Relaxed point defects in HgZn7Mg24O32 (P4/mmm)

Each is one defect in a periodic cell, named by the atoms that it adds and removes. Nearby atoms may have rearranged, and its site needn't be the most stable one. Unless it was free, the lattice is the bulk crystal's, which may come from another functional.

Hg in place of one O atom (Hg3Mg48O63Zn14, charge +2), loosely relaxed in r2SCAN:
128
Lattice="6.0001 6.0001 0 -6.0001 6.0001 0 0 0 17.0528" pbc="T T T"
O -1.574 1.584 0.006
O -4.413 4.425 0.008
O 1.591 4.396 0.008
O 4.401 4.401 0.032
O -1.604 7.589 0.005
O 1.599 7.595 0.031
Mg 1.574 1.575 1.682
O 0.018 2.99 2.053
Mg -1.521 4.482 2.095
Mg 4.456 4.456 2.119
O -3.013 6.021 2.053
O 3.01 5.99 2.135
O -0.011 9.009 2.134
Mg -1.495 1.524 2.178
Mg -4.472 4.502 2.178
Mg 1.506 4.473 2.175
Mg -1.523 7.501 2.176
Mg 1.524 7.525 2.16
O -2.986 3.011 2.287
O -0.009 5.986 2.349
O -3.031 8.964 2.312
O -5.957 6.041 2.37
Hg -4.54 7.457 4.102
O -1.49 1.505 4.33
O -4.494 4.513 4.329
O -1.504 4.491 4.325
O 1.493 4.483 4.331
Mg 0.035 6.037 4.343
Zn 2.953 6.027 4.302
O -1.516 7.492 4.333
O 1.504 7.503 4.32
Zn 0.033 8.959 4.301
Mg 2.97 8.968 4.323
O -1.518 10.479 4.312
Zn -0.163 3.191 4.388
Zn -2.808 5.832 4.39
Mg 5.775 5.783 4.38
Mg -2.826 9.168 4.368
O -2.992 3.005 6.386
O -5.992 6.005 6.387
O -0.005 5.988 6.389
O 3.007 5.99 6.448
O -3.009 8.986 6.397
O -0.008 9.006 6.448
O 0.003 2.996 6.486
Mg -1.504 4.498 6.527
Mg 1.503 4.5 6.463
O -3.006 6.006 6.489
Mg -1.494 7.498 6.462
Mg 1.502 7.502 6.455
Mg 4.497 7.497 6.456
Mg -1.509 10.49 6.512
Mg 1.501 10.494 6.456
Mg 1.502 1.504 6.694
O -1.494 1.495 8.532
O -4.501 4.503 8.532
O 1.502 4.493 8.535
O -1.503 7.499 8.534
O 1.501 7.497 8.522
O -1.499 10.498 8.54
Mg -0.013 3.009 8.592
O -1.499 4.496 8.556
Mg -2.985 5.983 8.594
Zn 0.009 6.006 8.566
Mg 2.995 6.004 8.553
O -4.5 7.497 8.619
Zn -2.981 9.014 8.601
Mg 0.007 8.992 8.552
Zn 2.993 8.988 8.566
Zn -0.017 11.979 8.597
O -0.004 3.002 10.62
Mg 1.503 4.504 10.648
O -2.995 5.993 10.622
O 2.999 6 10.597
Mg -1.494 7.5 10.648
Mg 1.503 7.501 10.643
Mg 4.492 7.5 10.649
O 0.002 8.997 10.597
Mg 1.502 10.491 10.649
Mg -1.502 4.495 10.66
O 0.003 6.001 10.662
Mg -4.498 7.499 10.672
O -2.995 9.003 10.674
O 2.998 8.996 10.665
Mg -1.5 10.498 10.65
O -0.003 11.995 10.672
Zn -0.005 3.004 12.742
O -1.503 4.493 12.735
O 1.511 4.504 12.732
Zn -2.992 5.991 12.743
Mg 0.005 6.003 12.702
Zn 3 6.004 12.737
O -4.493 7.503 12.733
O -1.494 7.509 12.732
O 1.507 7.503 12.738
O 4.489 7.499 12.736
Mg -2.993 9.005 12.719
Zn 0.008 8.995 12.736
Mg 2.997 8.995 12.73
O -1.5 10.496 12.729
O 1.502 10.486 12.736
Mg -0.003 11.995 12.7
O 0.006 6.005 14.7
O 5.997 5.996 14.687
O 3.014 3.013 14.755
Mg -1.51 4.488 14.808
Mg 1.509 4.505 14.811
Mg 4.499 4.499 14.8
Mg -4.496 7.502 14.787
Mg -1.494 7.508 14.811
Mg 1.514 7.513 14.833
Mg 4.481 7.507 14.822
O 2.997 8.996 14.795
Mg 1.508 10.481 14.821
O -0.01 3.013 14.906
O -2.985 5.988 14.906
O 3.002 5.998 14.955
O -0.001 9.002 14.955
Zn 3.022 3.021 16.817
O -4.402 7.593 16.844
Mg -0.034 3.031 16.953
O -1.593 4.406 17.026
Mg -2.965 5.964 16.954
Hg 0.01 6.008 17.026
Mg 2.996 6 17.042
Mg 0.002 8.993 17.041
Zn 2.997 8.995 16.971
Hg -0.025 11.973 17

Hg in place of one O atom (Hg3Mg48O63Zn14, charge +1, atomic moments summing to 0.8 μB), loosely relaxed in r2SCAN:
128
Lattice="6.0001 6.0001 0 -6.0001 6.0001 0 0 0 17.0528" pbc="T T T"
Mg -4.428 7.569 1.694
O 0.005 3.007 1.929
O -2.989 6.003 1.927
Mg -1.517 4.481 2.073
O 3.008 5.987 2.083
O -0.009 9.01 2.082
Mg -1.536 10.463 2.11
Mg -1.487 1.532 2.182
Mg -4.466 4.515 2.182
Mg 1.497 4.468 2.175
Mg -1.528 7.496 2.174
Mg 1.523 7.522 2.155
O -2.988 3.012 2.262
O -0.01 5.988 2.342
O -3.023 8.974 2.29
O 0.034 0.036 2.364
Hg -4.523 7.468 4.14
O -1.512 4.495 4.326
O 4.478 4.477 4.32
O 1.536 4.553 4.337
Mg 0.046 6.044 4.343
Zn 2.951 6.026 4.301
O -1.429 7.54 4.338
O 1.503 7.502 4.319
O 4.414 7.452 4.334
Zn 0.037 8.961 4.3
Mg 2.959 8.959 4.321
O 1.456 10.428 4.333
Zn -0.167 3.174 4.419
Mg 5.771 5.787 4.373
Zn -2.815 5.858 4.416
Mg -2.824 9.162 4.36
O 0.007 0.008 6.397
O -2.995 3.005 6.406
O -0.006 5.991 6.406
O -3.012 8.985 6.408
Mg -1.504 4.496 6.548
Mg 1.502 4.505 6.464
O 3.005 5.986 6.496
Mg -1.489 7.502 6.465
Mg 1.503 7.501 6.458
Mg 4.486 7.497 6.458
O -0.009 9.006 6.496
Mg -1.508 10.491 6.513
Mg 1.498 10.49 6.455
O -0.013 3.011 6.554
O -2.988 5.988 6.553
Mg 1.503 1.502 6.703
O 1.5 7.497 8.542
Mg -0.015 3.012 8.606
O -1.5 4.497 8.586
O 1.506 4.492 8.555
Mg -2.985 5.983 8.605
Zn 0.011 6.005 8.567
Mg 2.995 6.003 8.559
O -4.5 7.497 8.634
O -1.501 7.501 8.555
O 4.505 7.492 8.553
Zn -2.978 9.015 8.602
Mg 0.008 8.993 8.559
Zn 2.99 8.988 8.565
O -1.499 10.498 8.557
O 1.496 10.503 8.552
Zn -0.018 11.978 8.596
O -0.002 3.001 10.632
O -2.996 5.995 10.632
O 3 5.999 10.606
Mg 1.503 7.5 10.649
O 0.003 8.998 10.606
Mg -1.501 4.496 10.666
Mg 1.504 4.504 10.654
O 0.004 6.001 10.671
Mg -4.498 7.5 10.678
Mg -1.493 7.501 10.654
Mg 4.492 7.498 10.654
O -2.994 9.003 10.682
O 2.998 8.995 10.672
Mg -1.5 10.497 10.658
Mg 1.501 10.49 10.654
O -0.003 11.995 10.679
Zn -0.005 3.003 12.747
O -1.503 4.493 12.734
O 1.51 4.503 12.733
Zn -2.992 5.991 12.747
Mg 0.006 6.003 12.709
Zn 3 6.003 12.745
O -4.493 7.503 12.732
O -1.494 7.508 12.733
O 1.506 7.502 12.736
O 4.49 7.498 12.735
Mg -2.992 9.005 12.725
Zn 0.008 8.995 12.745
Mg 2.996 8.993 12.733
O -1.5 10.496 12.732
O 1.501 10.487 12.734
Mg -0.003 11.994 12.706
O 0.006 6.004 14.701
O -0.002 11.996 14.689
Mg -1.513 4.485 14.809
Mg 1.511 4.505 14.818
Mg -4.494 7.504 14.787
Mg -1.493 7.51 14.818
Mg 1.515 7.512 14.839
Mg 4.479 7.506 14.827
O -2.986 9.012 14.754
O 2.995 8.993 14.78
Mg -1.5 10.498 14.812
Mg 1.509 10.477 14.827
O -0.006 3.008 14.888
O -2.99 5.992 14.887
O 3.003 5.998 14.932
O 0 9.001 14.932
O -4.398 7.598 16.837
Zn -2.978 9.021 16.846
Mg -0.032 3.03 16.935
Mg -2.967 5.966 16.934
O -1.595 4.403 16.959
O 1.6 4.408 17.007
Hg 0.005 6.003 17.042
Mg 2.995 6.002 17.029
O -1.59 7.598 17.006
O 4.417 7.575 17.012
Mg 0.005 8.994 17.028
Zn 2.997 8.996 17.002
O 1.579 10.417 17.011
Hg -0.014 11.983 17.015
O 4.405 4.405 17.05
O 1.596 7.593 17.05

Zn in place of one O atom (Hg2Mg48O63Zn15, charge +2), loosely relaxed in r2SCAN:
128
Lattice="6.0001 6.0001 0 -6.0001 6.0001 0 0 0 17.0528" pbc="T T T"
O -1.546 1.567 0.031
O -4.405 4.426 0.02
O -1.57 4.385 0.002
O 1.603 4.391 0.026
O -1.593 7.592 0.007
O 1.613 7.595 0.047
O -1.584 10.409 0.048
Mg -4.278 7.562 1.668
O -2.982 6.018 2.037
O 0.075 2.948 2.11
Mg -1.522 4.502 2.148
O 3.043 5.989 2.146
O -0.002 9.031 2.132
Mg -1.586 10.409 2.143
Mg -1.48 1.534 2.2
Mg -4.447 4.503 2.195
Mg 1.505 4.47 2.191
Mg -1.492 7.497 2.179
Mg 1.543 7.523 2.178
O -2.969 3.007 2.3
O 0.009 5.993 2.345
O -3.02 8.96 2.299
O -5.828 6.151 2.487
Zn 1.015 1.499 3.841
O -1.396 1.529 4.337
O 4.401 4.449 4.302
O 1.455 4.481 4.333
O -1.588 4.574 4.321
Zn 2.944 6.005 4.306
Mg -0.015 6.055 4.345
O -1.523 7.505 4.322
O 1.517 7.499 4.318
Zn 0.006 8.935 4.305
Mg -2.946 9.044 4.347
Mg 2.967 9.009 4.338
O 1.477 10.482 4.338
Zn -3.014 6.018 4.358
Mg -0.19 11.664 4.441
Zn -0.185 3.295 4.515
O -2.999 3.003 6.388
O 2.957 2.975 6.385
O -0.019 5.998 6.386
O 2.997 5.993 6.437
O -0.022 9.004 6.443
O -0.014 11.985 6.388
O -0.02 3.014 6.504
Mg -1.555 4.542 6.518
Mg 1.491 4.512 6.472
Mg 4.442 4.456 6.503
O -3.031 6.016 6.48
Mg -1.511 7.501 6.459
Mg 1.494 7.502 6.452
Mg 4.49 7.495 6.459
Mg 1.496 10.486 6.468
Mg 1.486 1.493 6.576
O -1.519 4.505 8.549
O 1.488 4.504 8.532
O 4.479 4.489 8.531
O -1.519 7.504 8.528
O 1.491 7.498 8.519
O 4.493 7.495 8.529
Mg -0.008 8.991 8.549
O 1.486 10.499 8.531
O 1.475 1.492 8.566
Mg -0.023 3.01 8.579
Zn 2.975 2.996 8.579
Mg -3.013 5.998 8.582
Zn -0.013 6.01 8.564
Mg 2.987 6.005 8.552
Zn 5.972 5.981 8.573
Zn 2.984 8.99 8.57
O -0.006 3.001 10.611
Mg -1.507 4.498 10.65
Mg 1.497 4.504 10.641
Mg 4.494 4.495 10.639
O -3.005 5.998 10.615
O 2.997 6.001 10.597
Mg -1.502 7.501 10.64
Mg 1.5 7.501 10.638
Mg 4.491 7.5 10.644
O -0.002 8.997 10.596
Mg 1.498 10.491 10.643
Mg 1.494 1.498 10.651
O 2.994 2.999 10.663
O -0.002 6.003 10.662
O 5.994 5.995 10.661
O 2.996 8.996 10.67
Zn -0.001 3.001 12.734
O -1.5 4.489 12.735
O 1.512 4.502 12.731
Zn -2.989 5.987 12.735
Mg 0.006 6.002 12.698
Zn 3.003 6.002 12.73
O -4.492 7.5 12.732
O -1.494 7.507 12.732
O 1.51 7.502 12.742
O 4.493 7.498 12.741
Mg -2.992 9.003 12.709
Zn 0.01 8.993 12.729
Mg 3 8.994 12.733
O -1.498 10.496 12.728
O 1.504 10.486 12.739
Mg -0.001 11.994 12.694
O 0.011 6.001 14.704
O 0.003 11.993 14.696
Mg -1.501 4.476 14.808
Mg 1.513 4.503 14.807
Mg -4.491 7.496 14.786
Mg -1.487 7.506 14.807
Mg 1.522 7.511 14.834
Mg 4.492 7.502 14.827
O -2.979 9.014 14.753
O 3.004 8.991 14.814
Mg -1.49 10.504 14.797
Mg 1.513 10.479 14.824
O -0.001 3.009 14.914
O -2.973 5.979 14.908
O 3.008 5.996 14.963
O 0.005 9 14.959
O -4.383 7.586 16.838
Zn -2.962 9.029 16.8
Mg -2.938 5.943 16.947
Zn -2.984 2.986 17.003
Mg -0.008 3.016 16.971
Hg 0.018 6.003 17.02
Mg 3.007 5.999 17.049
Mg 0.013 8.994 17.043
Hg -0.003 11.971 17.044

Zn in place of one O atom (Hg2Mg48O63Zn15, charge -2), loosely relaxed in r2SCAN:
128
Lattice="6.0001 6.0001 0 -6.0001 6.0001 0 0 0 17.0528" pbc="T T T"
Hg 0.001 5.999 0.053
Zn -0.001 0.001 2.138
O -0.001 2.991 2.106
Mg -4.261 4.421 2.108
Mg 4.26 4.419 2.091
O -2.789 6 2.085
O 2.789 6 2.076
Mg -4.261 7.579 2.106
Mg 4.26 7.581 2.089
O -0.001 9.009 2.107
Mg -1.452 4.494 2.219
Mg 1.452 4.494 2.218
Mg -1.452 7.505 2.219
Mg 1.452 7.505 2.218
O -3 2.999 2.369
O 3 3 2.369
O 0 6 2.432
Zn 0.001 2.953 4.304
Zn -3.039 6 4.281
Zn 3.045 6 4.273
Zn 0.002 9.046 4.303
O -1.528 1.538 4.447
O 1.535 1.541 4.445
Mg -2.997 2.996 4.393
Mg 3.003 3.002 4.393
O -1.495 4.487 4.374
O 1.499 4.489 4.373
Mg 0.002 5.999 4.391
O -1.494 7.512 4.373
O 1.499 7.51 4.373
O -1.527 10.462 4.446
O 1.535 10.458 4.446
Mg -5.996 6 4.483
Mg -1.497 4.498 6.442
Mg 1.502 4.498 6.442
O 0.003 5.999 6.437
Mg -1.497 7.502 6.442
Mg 1.502 7.501 6.441
Mg -1.509 1.508 6.481
O -2.997 2.998 6.47
O 0.003 3.002 6.524
Mg -4.485 4.488 6.481
Mg 4.491 4.49 6.48
O -5.996 5.999 6.482
O -2.991 5.999 6.513
O 2.996 5.999 6.514
Mg -4.485 7.511 6.48
O -2.997 9.001 6.47
O 0.003 8.997 6.523
Zn -2.993 2.998 8.548
Mg 0.004 3.005 8.547
Mg -2.988 5.999 8.544
Zn 0.009 5.998 8.54
Mg 2.995 5.999 8.543
Zn -2.993 8.998 8.548
Mg 0.004 8.993 8.547
O -1.497 1.496 8.564
O -4.496 4.501 8.564
O -1.493 4.502 8.557
O 1.501 4.501 8.558
Zn -5.993 5.998 8.558
O -4.496 7.497 8.564
O -1.493 7.496 8.557
O 1.501 7.497 8.557
O -1.497 10.501 8.564
O 0.002 2.998 10.596
Mg -4.493 4.496 10.629
Mg -1.497 4.499 10.632
Mg 1.501 4.499 10.632
Mg 4.497 4.496 10.628
O -2.996 5.999 10.595
O 2.999 5.999 10.594
Mg -4.493 7.502 10.629
Mg -1.497 7.498 10.631
Mg 1.5 7.499 10.632
Mg 4.497 7.502 10.629
O 0.002 9 10.596
O -2.998 2.999 10.655
O -5.998 5.999 10.656
O 0.002 5.999 10.661
O -2.998 8.999 10.655
Mg -2.999 2.999 12.701
Zn 0 2.995 12.749
O -4.491 4.495 12.691
O -1.5 4.494 12.702
O 1.502 4.494 12.702
O 4.493 4.496 12.691
Mg -6 5.999 12.666
Zn -2.99 5.998 12.747
Mg 0.001 5.998 12.695
Zn 2.991 5.998 12.747
O -4.491 7.502 12.691
O -1.5 7.503 12.702
O 1.502 7.503 12.702
O 4.492 7.502 12.691
Mg -2.999 8.998 12.701
Zn 0 9.001 12.749
O -5.999 6 14.595
O -3.001 3 14.688
O 0 5.999 14.653
O -3 8.998 14.688
Mg -4.476 4.483 14.828
Mg 1.491 4.496 14.849
Mg 4.475 4.481 14.827
Mg -4.475 7.516 14.827
Mg 1.491 7.501 14.849
Mg 4.474 7.517 14.828
O 0 2.983 14.884
Mg -1.493 4.498 14.851
O -2.998 5.999 14.886
O 2.996 5.999 14.887
Mg -1.492 7.5 14.851
O 0 9.014 14.884
Hg 5.994 6 16.844
Zn -3.004 3.004 16.869
Zn -3.002 8.996 16.869
Mg 0 2.957 17.04
O -4.311 4.326 16.991
O 4.305 4.319 16.984
O -1.557 4.407 16.987
O 1.555 4.404 16.986
Mg -3.003 6 17.037
Mg 2.998 6 17.03
O -1.556 7.592 16.987
O 1.554 7.596 16.986
O -4.309 7.674 16.991
O 4.304 7.681 16.984
Mg -0.001 9.043 17.04

Zn in place of one O atom (Hg2Mg48O63Zn15, charge -1, atomic moments summing to 0.6 μB), loosely relaxed in r2SCAN:
128
Lattice="6.0001 6.0001 0 -6.0001 6.0001 0 0 0 17.0528" pbc="T T T"
Mg 0.001 2.94 0.026
Mg -3.031 6 0.032
Hg 0.001 5.999 0.016
Mg 3.033 5.999 0.032
Mg 0.001 9.059 0.026
O -4.316 4.323 0.064
O 4.317 4.323 0.062
O -4.315 7.676 0.064
O 4.317 7.676 0.062
Zn -5.999 6 1.922
O 0.001 2.993 2.151
Mg -4.289 4.386 2.198
Mg 4.291 4.386 2.197
Mg -1.465 4.5 2.213
Mg 1.467 4.5 2.213
O -2.857 5.999 2.151
O 2.859 5.999 2.15
Mg -1.465 7.499 2.213
Mg 1.467 7.499 2.213
Mg -4.289 7.613 2.198
Mg 4.291 7.613 2.197
O 0.001 9.006 2.151
O -2.999 3 2.396
O 0.001 6 2.416
O -2.999 8.999 2.396
Zn 0.001 2.97 4.308
Zn -2.983 5.999 4.305
Zn 2.987 5.999 4.305
Zn 0.001 9.029 4.308
Mg -2.999 2.999 4.396
O -4.476 4.489 4.379
O -1.491 4.487 4.371
O 1.493 4.487 4.371
O 4.478 4.49 4.378
Mg -5.999 5.999 4.393
Mg 0.001 5.999 4.384
O -4.476 7.51 4.378
O -1.49 7.512 4.371
O 1.493 7.512 4.371
O 4.478 7.509 4.378
Mg -2.998 8.999 4.396
O -2.998 2.999 6.438
Mg -4.493 4.499 6.446
Mg -1.494 4.498 6.441
Mg 1.497 4.498 6.441
Mg 4.496 4.499 6.446
O -5.999 5.999 6.425
O 0.001 5.999 6.429
Mg -4.493 7.5 6.446
Mg -1.494 7.501 6.441
Mg 1.497 7.501 6.441
Mg 4.496 7.499 6.446
O -2.998 9 6.437
O 0.001 2.994 6.49
O -2.994 5.999 6.487
O 2.996 5.999 6.487
O 0.001 9.005 6.49
Zn -2.996 2.997 8.533
Mg 0.002 3 8.533
O -4.496 4.499 8.535
O -1.495 4.5 8.54
O 1.5 4.499 8.54
O 4.501 4.501 8.535
Zn -5.996 5.998 8.524
Mg -2.992 5.999 8.532
Zn 0.004 5.998 8.54
Mg 2.996 5.999 8.532
O -4.496 7.498 8.535
O -1.494 7.497 8.54
O 1.499 7.498 8.54
O 4.501 7.497 8.535
Zn -2.996 8.998 8.533
Mg 0.002 8.998 8.533
O -2.999 2.999 10.642
O 0.001 3 10.586
Mg -4.488 4.491 10.611
Mg -1.498 4.499 10.627
Mg 1.5 4.499 10.627
Mg 4.491 4.491 10.611
O -5.999 5.999 10.622
O -2.994 5.999 10.585
O 2.997 5.999 10.585
Mg -4.488 7.508 10.611
Mg -1.498 7.5 10.627
Mg 1.5 7.5 10.627
Mg 4.491 7.508 10.611
O -2.999 8.999 10.642
O 0.001 8.998 10.586
O 0.001 5.999 10.658
Mg -5.999 5.999 12.603
Mg -2.999 2.999 12.7
Zn 0.002 3 12.742
O -4.482 4.485 12.681
O -1.502 4.494 12.715
O 1.504 4.494 12.715
O 4.484 4.485 12.681
Zn -2.989 5.999 12.741
Mg 0.001 5.999 12.697
Zn 2.993 5.999 12.741
O -4.482 7.513 12.681
O -1.502 7.504 12.715
O 1.504 7.504 12.715
O 4.484 7.513 12.681
Mg -2.999 8.999 12.7
Zn 0.002 8.997 12.742
O -5.999 6 14.483
O -3 3 14.723
O 3 2.999 14.723
O 0 5.999 14.659
Mg -4.471 4.477 14.802
Mg 4.472 4.476 14.803
Mg -4.471 7.522 14.802
Mg 4.472 7.523 14.803
O 0.001 2.981 14.914
Mg -1.497 4.497 14.866
Mg 1.498 4.497 14.867
O -3.006 6 14.918
O 3.007 5.999 14.918
Mg -1.497 7.502 14.866
Mg 1.498 7.502 14.866
O 0.001 9.017 14.914
Hg -5.999 6 16.622
Zn -3 3 16.936
Zn -2.999 8.999 16.936
O -1.559 4.415 17.042
O 1.561 4.415 17.042
O -1.559 7.583 17.042
O 1.561 7.584 17.043
